Relaxed surfaces of ErSm3O6 (Ia-3)

Miller indices refer to the conventional cell with roughly a = 10.8 Å. A slab's termination, or an adsorbate's site, needn't be the most stable one. Unless it was free, the lattice is the bulk crystal's, which may come from another functional.

A (111) slab (16 Er, 96 O and 48 Sm atoms), relaxed in r2SCAN:
160
Lattice="15.2959 0 0 7.648 13.2467 0 0 0 26.9374" pbc="T T F"
O 5.848 3.4 7.803
O 9.427 3.365 7.803
O 7.669 6.482 7.803
O 7.839 0.034 8.108
O 3.758 6.441 8.108
O 11.347 6.772 8.108
O 17.261 3.618 8.324
O 15.499 6.606 8.282
O 9.799 9.736 8.324
O 13.267 9.768 8.282
O 17.122 10.12 8.282
O 18.828 13.139 8.324
Er 7.648 4.416 8.588
Sm 13.393 7.482 8.608
Sm 17.416 7.858 8.608
Sm 15.079 11.154 8.608
Sm 6.051 1.336 8.669
Sm 11.113 4.573 8.669
Sm 5.779 7.338 8.669
Sm 9.535 1.37 8.865
Sm 4.067 4.304 8.865
Er 15.386 4.495 8.943
Sm 9.342 7.573 8.865
Er 11.496 10.921 8.943
Er 19.006 11.077 8.943
Sm 13.038 0.912 9.102
Sm 1.918 1.5 9.102
Sm 7.987 10.835 9.102
O 14.975 2.197 9.258
O 21.201 11.87 9.258
O 9.711 12.426 9.258
O 13.301 5.165 9.484
O 19.468 8.937 9.484
O 13.118 12.392 9.484
O 4.061 1.968 9.708
O 11.561 2.533 9.708
O 7.322 8.746 9.708
O 7.568 2.409 9.865
O 9.426 5.349 9.865
O 5.951 5.488 9.865
O 17.015 7.763 10.839
O 13.511 7.876 10.839
O 15.362 10.854 10.839
O 15.625 4.488 11.082
O 11.37 10.717 11.082
O 18.892 11.288 11.082
O 13.225 0.848 11.344
O 9.757 0.853 11.25
O 1.77 1.37 11.344
O 3.508 4.371 11.25
O 9.679 8.023 11.25
O 7.949 11.029 11.344
Sm 14.983 2.344 11.716
Sm 13.617 5.656 11.704
Sm 18.885 8.965 11.704
Sm 21.07 11.803 11.716
Sm 13.385 11.872 11.704
Sm 9.835 12.346 11.716
Er 11.406 2.209 11.906
Er 3.858 2.264 11.906
Er 7.68 8.774 11.906
Er 15.296 8.831 11.902
Sm 7.913 2.08 12.09
Sm 5.493 5.354 12.09
Sm 9.538 5.813 12.09
Sm 17.251 5.813 12.112
Sm 11.705 8.647 12.112
Sm 16.932 12.033 12.112
O 5.851 3.096 12.451
O 9.689 3.519 12.451
O 7.403 6.631 12.451
O 4.129 0.069 12.576
O 13.172 3.541 12.576
O 5.644 9.636 12.576
O 11.711 6.381 12.766
O 19.21 6.952 12.766
O 14.966 13.16 12.766
O 15.231 6.829 12.972
O 17.062 9.776 12.972
O 13.595 9.889 12.972
O 15.361 2.002 13.966
O 9.349 12.189 13.966
O 21.177 12.302 13.966
O 11.382 1.879 14.172
O 3.585 2.45 14.172
O 7.977 8.917 14.172
O 17.42 5.29 14.362
O 11.167 8.762 14.362
O 17.3 12.441 14.362
O 7.893 2.2 14.487
O 5.607 5.312 14.487
O 9.445 5.735 14.487
Sm 3.591 0.184 14.826
Sm 5.758 3.018 14.848
Sm 13.341 3.018 14.826
Sm 9.803 3.478 14.848
Sm 7.383 6.751 14.848
Sm 6.012 10.044 14.826
Er 0 0 15.035
Er 7.616 0.057 15.032
Er 3.89 6.623 15.032
Er 11.438 6.567 15.032
Sm 16.974 3.175 15.233
Sm 15.609 6.487 15.221
Sm 13.109 9.732 15.221
Sm 9.559 10.205 15.233
Sm 17.17 10.274 15.221
Sm 19.355 13.113 15.233
O 13.526 7.461 15.593
O 17.367 7.983 15.593
O 14.995 11.049 15.593
O 5.617 0.808 15.687
O 11.788 4.46 15.687
O 5.539 7.978 15.687
O 14.967 4.343 15.856
O 19.348 10.79 15.856
O 11.573 11.36 15.856
O 1.785 0.955 16.098
O 13.577 1.068 16.098
O 7.582 11.223 16.098
O 9.345 3.343 17.073
O 5.87 3.482 17.073
O 7.728 6.422 17.073
O 7.974 0.085 17.23
O 3.735 6.298 17.23
O 11.235 6.863 17.23
O 17.291 3.666 17.453
O 9.826 9.686 17.453
O 18.772 13.141 17.453
O 15.616 6.634 17.68
O 13.233 9.652 17.68
O 17.039 10.207 17.68
Sm 13.377 7.332 17.835
Sm 17.554 7.919 17.835
Sm 14.957 11.242 17.835
Er 15.206 4.336 17.995
Er 19.234 11.001 17.995
Er 11.448 11.157 17.995
Sm 5.954 1.258 18.073
Sm 11.229 4.527 18.073
Sm 5.761 7.461 18.073
Sm 13.176 0.974 18.33
Sm 1.903 1.349 18.33
Sm 9.517 1.493 18.268
Sm 4.183 4.258 18.268
Er 7.648 4.416 18.349
Sm 9.245 7.495 18.268
Sm 7.865 10.924 18.33
O 13.331 5.213 18.614
O 19.412 8.939 18.614
O 13.145 12.342 18.614
O 15.093 2.225 18.656
O 21.118 11.958 18.656
O 9.677 12.31 18.656
O 3.949 2.06 18.83
O 11.538 2.39 18.83
O 7.457 8.797 18.83
O 7.627 2.349 19.134
O 9.448 5.431 19.134
O 5.869 5.467 19.134

A (110) slab (8 Er, 48 O and 24 Sm atoms), relaxed in r2SCAN with the first 33 atoms held:
80
Lattice="9.3668 0 0 -3.1223 8.8311 0 0 0 29.4151" pbc="T T F"
Sm 3.329 1.396 11.807
Sm 6.451 5.811 11.807
O 4.178 5.356 11.934
O -0.535 5.732 11.921
O 2.067 3.34 12.011
Sm 3.329 7.581 12.06
O 2.253 0.094 13.4
Sm 6.451 2.062 13.466
O -0.535 2.2 13.478
O 2.067 6.432 13.641
Er 0 0 13.719
Er 3.122 4.416 13.719
O 4.178 2.399 13.796
O 6.78 6.631 13.959
Sm -0.206 6.769 13.972
O 3.992 8.737 14.037
Sm 2.916 1.25 15.378
O 4.178 5.491 15.426
O 6.78 3.099 15.517
O 2.067 3.475 15.504
Sm -0.206 3.02 15.631
Sm 2.916 7.435 15.631
O 0.662 0.802 15.745
O -0.535 5.315 15.758
O 0.662 7.977 15.835
Sm 6.451 5.373 15.884
O 6.907 0.052 17.224
O 3.992 1.979 17.302
Sm 3.329 4.27 17.29
Er 6.245 2.208 17.543
Er 0 6.623 17.543
O -2.253 6.946 17.465
O 2.253 6.301 17.62
O 1.172 1.361 7.935
Sm 5.96 5.626 7.878
O 0.572 7.44 7.896
O 5.187 7.751 7.964
Sm -0.26 3.03 8.131
Sm 2.884 7.414 8.109
O 6.937 3.603 8.186
O 3.882 5.243 8.216
Sm 3.355 0.834 8.304
O 5.668 0.738 8.371
O 0.651 4.446 9.527
Sm -2.932 8.709 9.54
O 7.098 6.37 9.634
Er 6.193 2.211 9.825
O 3.972 2.51 9.826
O 8.492 1.93 9.939
Er -0.002 6.609 9.856
Sm 2.927 4.523 10.153
O 2.232 6.814 10.174
O -0.617 8.744 10.177
O 5.571 0.857 11.626
Sm -0.221 3.466 11.592
O 6.793 3.528 11.703
O 5.599 8.057 11.661
Sm 9.138 0.146 17.733
O 8.489 2.44 17.799
O 5.59 4.378 17.877
Sm 2.89 7.838 19.22
O 2.394 3.556 19.298
O -0.643 5.274 19.316
O 0.548 7.917 19.297
Sm 3.3 1.355 19.456
O 1.001 0.938 19.575
O 5.687 1.344 19.56
Sm 6.471 5.805 19.559
O 5.196 7.746 19.633
Sm 0.107 3.131 19.878
O 5.375 4.415 20.98
O 2.604 6.503 20.99
Sm 0.255 6.405 21.077
Er 6.22 8.794 21.122
Er 3.041 4.354 21.176
O 8.18 1.816 21.332
O -1.9 7.088 21.371
O 3.697 2.187 21.532
Sm 5.932 2.396 21.469
O 0.925 4.338 21.617

A (111) slab (24 Er, 144 O and 72 Sm atoms), relaxed in r2SCAN with the first 80 atoms held:
240
Lattice="15.2959 0 0 7.648 13.2467 0 0 0 33.182" pbc="T T F"
O 15.374 2.016 13.975
O 9.355 12.171 13.975
O 21.159 12.306 13.975
O 11.394 1.885 14.16
O 3.583 2.436 14.16
O 7.966 8.925 14.16
O 17.412 5.27 14.368
O 11.154 8.779 14.368
O 17.322 12.445 14.368
O 7.889 2.2 14.495
O 5.609 5.315 14.495
O 9.446 5.732 14.495
Sm 3.571 0.146 14.823
Sm 5.736 3.02 14.823
Sm 13.384 3.02 14.823
Sm 9.813 3.458 14.823
Sm 7.395 6.769 14.823
Sm 5.989 10.081 14.823
Er 0 0 15.03
Er 7.648 0 15.03
Er 3.824 6.623 15.03
Er 11.472 6.623 15.03
Sm 16.955 3.166 15.236
Sm 15.549 6.477 15.236
Sm 13.131 9.789 15.236
Sm 9.56 10.227 15.236
Sm 17.208 10.227 15.236
Sm 19.373 13.101 15.236
O 13.498 7.515 15.565
O 17.335 7.932 15.565
O 15.055 11.046 15.565
O 5.622 0.802 15.692
O 11.79 4.468 15.692
O 5.531 7.977 15.692
O 14.978 4.321 15.899
O 19.361 10.81 15.899
O 11.55 11.362 15.899
O 1.785 0.941 16.085
O 13.589 1.075 16.085
O 7.57 11.23 16.085
O 9.355 3.34 17.097
O 5.863 3.475 17.097
O 7.726 6.432 17.097
O 7.966 0.094 17.283
O 3.746 6.301 17.283
O 11.231 6.852 17.283
O 17.322 3.614 17.49
O 9.765 9.685 17.49
O 18.802 13.194 17.49
O 15.537 6.616 17.617
O 13.257 9.73 17.617
O 17.094 10.147 17.617
Sm 5.989 1.25 17.946
Sm 11.219 4.562 17.946
Sm 5.736 7.435 17.946
Sm 13.384 7.435 17.946
Sm 17.461 7.873 17.946
Sm 15.043 11.185 17.946
Er 7.648 4.416 18.152
Er 15.296 4.416 18.152
Er 11.472 11.039 18.152
Er 19.12 11.039 18.152
Sm 13.131 0.958 18.359
Sm 1.912 1.396 18.359
Sm 9.56 1.396 18.359
Sm 4.077 4.27 18.359
Sm 9.307 7.581 18.359
Sm 7.901 10.893 18.359
O 15.055 2.215 18.687
O 21.146 11.931 18.687
O 9.687 12.347 18.687
O 13.27 5.217 18.814
O 19.438 8.884 18.814
O 13.179 12.392 18.814
O 4.065 1.979 19.022
O 11.55 2.531 19.022
O 7.33 8.737 19.022
O 7.57 2.399 19.207
O 9.433 5.356 19.207
O 5.941 5.491 19.207
O 5.85 3.405 7.811
O 9.422 3.364 7.811
O 7.672 6.478 7.811
O 7.84 0.036 8.106
O 3.759 6.439 8.106
O 11.345 6.772 8.106
O 17.262 3.616 8.319
O 15.498 6.606 8.273
O 9.797 9.736 8.319
O 13.268 9.768 8.273
O 17.122 10.119 8.273
O 18.829 13.141 8.319
Er 7.648 4.416 8.602
Sm 13.392 7.483 8.603
Sm 17.415 7.856 8.603
Sm 15.08 11.154 8.603
Sm 6.052 1.336 8.668
Sm 11.113 4.573 8.668
Sm 5.779 7.337 8.668
Sm 9.535 1.368 8.871
Sm 4.066 4.305 8.871
Er 15.387 4.498 8.934
Sm 9.344 7.573 8.871
Er 11.498 10.919 8.934
Er 19.003 11.077 8.934
Sm 13.039 0.913 9.097
Sm 1.919 1.498 9.097
Sm 7.986 10.835 9.097
O 14.977 2.197 9.256
O 21.201 11.872 9.256
O 9.71 12.424 9.256
O 13.302 5.163 9.474
O 19.47 8.938 9.474
O 13.116 12.392 9.474
O 4.059 1.966 9.706
O 11.564 2.532 9.706
O 7.321 8.748 9.706
O 7.565 2.404 9.875
O 9.432 5.349 9.875
O 5.947 5.493 9.875
O 17.017 7.757 10.833
O 13.505 7.878 10.833
O 15.366 10.858 10.833
O 15.625 4.488 11.071
O 11.37 10.718 11.071
O 18.893 11.288 11.071
O 13.23 0.849 11.341
O 9.759 0.852 11.256
O 1.769 1.364 11.341
O 3.506 4.369 11.256
O 9.679 8.026 11.256
O 7.945 11.033 11.341
Sm 14.987 2.348 11.707
Sm 13.615 5.659 11.696
Sm 18.883 8.962 11.696
Sm 21.064 11.805 11.707
Sm 13.389 11.872 11.696
Sm 9.836 12.34 11.707
Er 11.415 2.206 11.904
Er 3.851 2.258 11.904
Er 7.678 8.783 11.904
Er 15.296 8.831 11.907
Sm 7.915 2.071 12.098
Sm 5.484 5.356 12.098
Sm 9.545 5.819 12.098
Sm 17.238 5.812 12.119
Sm 11.711 8.659 12.119
Sm 16.939 12.022 12.119
O 5.849 3.094 12.456
O 9.692 3.519 12.456
O 7.403 6.634 12.456
O 4.125 0.06 12.571
O 13.182 3.542 12.571
O 5.637 9.645 12.571
O 11.717 6.39 12.781
O 19.2 6.952 12.781
O 14.972 13.151 12.781
O 15.221 6.818 12.951
O 17.076 9.773 12.951
O 13.59 9.902 12.951
O 17.002 7.76 20.231
O 13.516 7.889 20.231
O 15.371 10.844 20.231
O 15.62 4.511 20.4
O 11.392 10.71 20.4
O 18.875 11.272 20.4
O 9.762 0.873 20.611
O 3.523 4.356 20.611
O 9.659 8.018 20.611
O 13.252 0.897 20.726
O 1.799 1.322 20.726
O 7.893 11.028 20.726
Sm 15.029 2.344 21.084
Sm 13.653 5.64 21.063
Sm 18.881 9.004 21.063
Sm 13.354 11.85 21.063
Sm 21.047 11.843 21.084
Sm 9.812 12.306 21.084
Er 3.797 2.157 21.278
Er 11.529 2.21 21.278
Er 15.296 8.831 21.275
Er 7.618 8.88 21.278
Sm 7.956 2.067 21.475
Sm 5.46 5.323 21.475
Sm 17.203 5.79 21.485
Sm 9.528 5.857 21.475
Sm 11.709 8.7 21.485
Sm 16.976 12.003 21.485
O 5.879 3.051 21.841
O 9.714 3.566 21.841
O 7.351 6.629 21.841
O 4.142 0.047 21.926
O 13.185 3.564 21.926
O 5.617 9.636 21.926
O 11.699 6.375 22.11
O 19.222 6.944 22.11
O 14.967 13.174 22.11
O 15.226 6.804 22.349
O 17.087 9.784 22.349
O 13.575 9.906 22.349
O 15.379 2.012 23.307
O 9.348 12.169 23.307
O 21.16 12.313 23.307
O 11.38 1.883 23.476
O 3.589 2.449 23.476
O 7.975 8.914 23.476
O 17.476 5.27 23.708
O 11.122 8.724 23.708
O 17.29 12.499 23.708
O 7.967 2.219 23.926
O 5.586 5.238 23.926
O 9.391 5.79 23.926
Sm 5.729 2.917 24.085
Sm 9.905 3.503 24.085
Sm 7.31 6.827 24.085
Er 11.589 6.585 24.248
Er 19.094 6.744 24.248
Er 15.205 13.164 24.248
Sm 3.582 0.11 24.311
Sm 13.409 3.047 24.311
Sm 5.952 10.089 24.311
Sm 16.892 3.079 24.514
Sm 9.517 10.325 24.514
Sm 19.479 13.089 24.514
Er 0 0 24.58
Sm 15.511 6.508 24.579
Sm 13.176 9.806 24.579
Sm 17.2 10.179 24.579
O 5.682 0.799 24.863
O 11.763 4.521 24.863
O 13.47 7.543 24.909
O 5.499 7.927 24.863
O 17.324 7.894 24.909
O 15.094 11.056 24.909
O 15.104 4.379 25.076
O 19.247 10.89 25.076
O 11.537 11.223 25.076
O 1.798 1.011 25.371
O 13.522 1.052 25.371
O 7.624 11.184 25.371
